Relaxed surfaces of NbPO5 (P4/n)

Miller indices refer to the conventional cell with roughly a = 6.4 Å, c = 4.1 Å. A slab's termination, or an adsorbate's site, needn't be the most stable one. Unless it was free, the lattice is the bulk crystal's, which may come from another functional.

A (001) slab (6 Nb, 30 O and 6 P atoms), relaxed in r2SCAN+rVV10:
42
Lattice="6.3691 0 0 0 6.3691 0 0 0 28.7344" pbc="T T F"
O 4.777 4.777 7.227
Nb 4.777 4.777 8.909
O 4.561 0.373 9.265
O 4.992 2.811 9.265
O 2.811 4.561 9.265
O 0.373 4.992 9.265
P 4.777 1.592 10.139
P 1.592 4.777 10.139
O 6.032 1.396 11.023
O 3.521 1.788 11.023
O 1.396 3.521 11.023
O 1.788 6.032 11.023
O 4.777 4.777 11.428
Nb 1.592 1.592 11.463
O 1.592 1.592 13.193
Nb 4.777 4.777 13.159
O 4.565 0.366 13.478
O 4.988 2.819 13.478
O 2.819 4.565 13.478
O 0.366 4.988 13.478
P 4.777 1.592 14.367
P 1.592 4.777 14.367
O 6.003 1.381 15.257
O 3.55 1.804 15.257
O 1.381 3.55 15.257
O 1.804 6.003 15.257
O 4.777 4.777 15.542
Nb 1.592 1.592 15.575
O 1.592 1.592 17.307
Nb 4.777 4.777 17.272
O 4.581 0.337 17.712
O 4.973 2.848 17.712
O 2.848 4.581 17.712
O 0.337 4.973 17.712
P 4.777 1.592 18.596
P 1.592 4.777 18.596
O 5.996 1.377 19.469
O 3.558 1.808 19.469
O 1.377 3.558 19.469
O 1.808 5.996 19.469
Nb 1.592 1.592 19.825
O 1.592 1.592 21.507
